Relaxed point defects in Al2ZnGeAs4 (I-4)

Each is one defect in a periodic cell, named by the atoms that it adds and removes. Nearby atoms may have rearranged, and its site needn't be the most stable one. Unless it was free, the lattice is the bulk crystal's, which may come from another functional.

One interstitial H atom (Al8As16Ge4HZn4), relaxed in r2SCAN+rVV10 with the lattice free:
33
Lattice="5.6525 5.6482 0.0017 5.708 -5.7036 0.0684 16.9708 -0.0165 -11.2497" pbc="T T T"
Al 22.64 -0.037 -11.193
Zn 25.422 2.781 -11.198
As 18.069 1.705 -10.152
As 21.236 -1.49 -9.807
As 24.095 1.319 -9.781
As 21.22 4.186 -9.812
H 18.974 0.721 -9.131
Al 17.027 -2.896 -8.363
Ge 14.141 -0.046 -8.419
Al 16.895 2.844 -8.401
Ge 20.004 -0.208 -8.171
As 12.759 -1.459 -6.983
As 15.561 1.326 -6.978
As 18.445 -1.548 -6.854
As 15.687 -4.311 -6.844
Al 14.177 -2.875 -5.564
Zn 16.982 -0.078 -5.567
Zn 11.384 -0.058 -5.533
Al 14.151 2.722 -5.543
As 12.71 -4.266 -4.206
As 9.933 -1.482 -4.189
As 15.598 -1.486 -4.136
As 12.754 1.34 -4.109
Al 8.442 0.002 -2.884
Ge 11.301 2.793 -2.777
Ge 11.334 -2.88 -2.727
Al 14.179 -0.074 -2.677
As 7.063 -1.395 -1.411
As 9.82 1.4 -1.412
As 4.241 1.42 -1.335
As 7.019 4.219 -1.335
Zn 8.519 -2.767 -0.011
Al 11.214 -0.03 -0.003
